Relaxed structures from a DFT study of 4H-SiC (P63mc) with B on 6.25% of the C sites (3.0×10²¹ cm⁻³); periodic array of neutral dopants, site beside 4 Si (quasi-cubic), at the undoped r2SCAN lattice

They can include metastable forms, forms that only their symmetry keeps from distorting, and reference structures, such as a clean host or a free molecule. Many lattices were held, and may come from another functional.

A doped cell (BSi16C15), relaxed in r2SCAN on the undoped crystal's lattice:
{"group": "P3m1", "cell": {"a": 6.156, "c": 10.077}, "sites": [["B", "1c", "2/3", "1/3", 0.4349], ["C", "1a", 0, 0, 0.188], ["C", "1a", 0, 0, 0.6871], ["C", "1b", "1/3", "2/3", 0.9379], ["C", "3d", 0.0026, 0.5013, 0.6903], ["C", "3d", 0.0028, 0.5014, 0.1843], ["C", "3d", 0.1666, 0.3331, 0.4376], ["C", "3d", 0.3328, 0.1664, 0.9381], ["Si", "1a", 0, 0, 0.0005], ["Si", "1a", 0, 0, 0.5], ["Si", "1b", "1/3", "2/3", 0.7535], ["Si", "1c", "2/3", "1/3", 0.2442], ["Si", "3d", 0.0013, 0.5006, 0.999], ["Si", "3d", 0.0062, 0.5031, 0.5045], ["Si", "3d", 0.1672, 0.3345, 0.2491], ["Si", "3d", 0.3328, 0.1664, 0.7509]]}

A doped cell (BSi16C15), relaxed in r2SCAN on the undoped crystal's lattice:
{"group": "P3m1", "cell": {"a": 6.156, "c": 10.077}, "sites": [["B", "1a", 0, 0, 0.1843], ["C", "1a", 0, 0, 0.6869], ["C", "1b", "1/3", "2/3", 0.9382], ["C", "1c", "2/3", "1/3", 0.439], ["C", "3d", 0.0002, 0.5001, 0.6874], ["C", "3d", 0.1681, 0.3362, 0.4403], ["C", "3d", 0.3361, 0.168, 0.9352], ["C", "3d", 0.5006, 0.0011, 0.1872], ["Si", "1a", 0, 0, 0.4998], ["Si", "1a", 0, 0, 0.9943], ["Si", "1b", "1/3", "2/3", 0.7501], ["Si", "1c", "2/3", "1/3", 0.2513], ["Si", "3d", 0.0001, 0.5001, 0.5018], ["Si", "3d", 0.1698, 0.3395, 0.254], ["Si", "3d", 0.3345, 0.1672, 0.7492], ["Si", "3d", 0.5003, 0.0005, 0.9992]]}
